Relaxed crystal structures

Co21Ga2B6 (Fm-3m), relaxed in r2SCAN:
{"group": "Fm-3m", "cell": {"a": 10.395}, "sites": [["Co", "4a", 0, 0, 0], ["Co", "32f", 0.3818, 0.3818, 0.3818], ["Co", "48h", 0, 0.1703, 0.1703], ["Ga", "8c", 0.25, 0.25, 0.25], ["B", "24e", 0.2779, 0, 0]]}

FeCo6Ga3 (P21/m), relaxed in r2SCAN:
{"group": "P2_1/m", "cell": {"a": 6.975, "b": 4.037, "c": 8.573, "beta": 106.34}, "sites": [["Fe", "2e", 0.0487, 0.25, 0.4007], ["Co", "2e", 0.1396, 0.25, 0.6966], ["Co", "2e", 0.3399, 0.25, 0.2983], ["Co", "2e", 0.5528, 0.25, 0.8979], ["Co", "2e", 0.7576, 0.25, 0.5062], ["Co", "2e", 0.8472, 0.25, 0.801], ["Co", "2e", 0.9572, 0.25, 0.1014], ["Ga", "2e", 0.2505, 0.25, -0.0007], ["Ga", "2e", 0.4482, 0.25, 0.6006], ["Ga", "2e", 0.6535, 0.25, 0.2016]]}

FeCoB2 (P21/m), relaxed in r2SCAN:
{"group": "P2_1/m", "cell": {"a": 5.305, "b": 2.96, "c": 3.984, "beta": 91.11}, "sites": [["Fe", "2e", 0.1751, 0.25, 0.1257], ["Co", "2e", 0.6784, 0.25, 0.374], ["B", "2e", 0.0363, 0.25, 0.6159], ["B", "2e", 0.5322, 0.25, 0.8781]]}

MnCo2Ga8 (Cmmm), relaxed in r2SCAN:
{"group": "Cmmm", "cell": {"a": 8.168, "b": 10.494, "c": 4.155}, "sites": [["Mn", "2a", 0, 0, 0], ["Co", "4i", 0, 0.2449, 0], ["Ga", "4j", 0, 0.132, 0.5], ["Ga", "4j", 0, 0.3815, 0.5], ["Ga", "8p", 0.236, 0.3756, 0]]}
